Relaxed point defects in SmIr2Si2 (I4/mmm)

Each is one defect in a periodic cell, named by the atoms that it adds and removes. Nearby atoms may have rearranged, and its site needn't be the most stable one. Unless it was free, the lattice is the bulk crystal's, which may come from another functional.

One interstitial H atom (HIr4Si4Sm2), relaxed in PBEsol with the lattice free:
11
Lattice="4.0647 4.0682 0 4.0694 -4.0729 0 -2.0347 2.0364 -5.0327" pbc="T T T"
Si -0.004 0.06 -3.864
Si 4.065 0.069 -3.864
Ir 4.065 -1.972 -2.56
Ir 2.031 0.064 -2.61
Ir 6.098 0.062 -2.564
Ir 4.063 2.098 -2.57
Si 2.031 -1.906 -1.295
Si 2.03 2.035 -1.295
H 6.098 0.062 -0.854
Sm 0.047 0.044 -0.025
Sm 4.015 0.085 -0.025
